Relaxed structures: P-3m1 Ag2F(10-10) on C2/m Ga2O3(100)

1 cell of Ag2F(10-10) on 1 of Ga2O3(100), with [1-210] along [010]; the film is strained by +2.4% and +1.6% in the plane and −2.2% along its normal. The learned potential PET-MAD placed the film on the substrate, for up to three pairs of terminations. DFT then relaxed up to 6 Å on each side of the interface, with the rest of the substrate held and the rest of the film rigid, and the same atoms of each slab alone.

The interface (10 Ag, 5 F, 16 Ga and 24 O atoms), relaxed in r2SCAN+rVV10:
55
Lattice="3.0397 0 0 0 5.807 0 0 0 48" pbc="T T F"
O 1.518 1.219 6.507
O 1.52 4.522 6.526
Ga 3.038 5.777 6.784
Ga 1.519 2.866 7.385
O 3.039 2.854 8.447
O 0 5.8 8.675
Ga 1.52 5.769 9.69
Ga 3.038 2.958 10.396
O 1.518 4.153 10.531
O 1.519 1.573 10.6
O 0 2.749 12.419
O 0 0.141 12.507
Ga 1.52 1.353 12.587
Ga 0 4.341 13.395
O 1.52 4.299 14.434
O 1.52 1.485 14.517
Ga 0 1.442 15.556
Ga 1.52 4.431 16.364
O 0 5.643 16.444
O 0 3.035 16.532
O 1.52 1.599 18.449
O 1.52 4.206 18.361
Ga 0 2.811 18.529
Ga 1.52 5.799 19.336
O 0 5.756 20.375
O 0 2.943 20.459
Ga 1.52 2.9 21.498
Ga 0 0.081 22.305
O 1.52 1.293 22.385
O 1.52 4.492 22.473
O 0 5.665 24.3
O 0 3.049 24.378
Ga 1.52 4.256 24.454
Ga 0 1.448 25.281
O 1.52 1.433 26.315
O 1.52 4.379 26.374
Ga 0 4.35 27.394
O 0.001 0.148 28.349
Ga 1.52 1.506 28.265
O 0.001 2.769 28.36
F 1.521 1.372 30.254
Ag 0.002 5.113 30.457
Ag 0.002 2.672 31.61
Ag 1.522 4.726 32.755
F 0.002 0.776 33.216
Ag 1.522 2.343 34.253
Ag 0.003 4.492 35.174
F 1.522 0.416 35.936
Ag 0.001 2.176 36.778
Ag 1.524 4.399 37.648
F 0.01 0.144 38.674
Ag 1.517 2.023 39.15
Ag 3.033 3.997 40.401
Ag 3.036 1.389 41.384
F 1.518 5.431 41.522

The strained slab of P-3m1 Ag2F(10-10) alone (10 Ag and 5 F atoms), relaxed in r2SCAN+rVV10:
15
Lattice="3.0397 0 0 0 5.807 0 0 0 25.6" pbc="T T F"
F 1.52 1.38 7.236
Ag 0.002 5.413 7.402
Ag 0.002 2.815 8.34
Ag 1.522 4.763 9.63
F 0.004 0.822 10.084
Ag 1.525 2.37 11.072
Ag 0.005 4.512 12.023
F 1.528 0.442 12.779
Ag 0.007 2.202 13.62
Ag 1.529 4.425 14.491
F 0.016 0.17 15.517
Ag 1.522 2.049 15.993
Ag 3.038 4.023 17.244
Ag 0.002 1.415 18.227
F 1.524 5.457 18.365
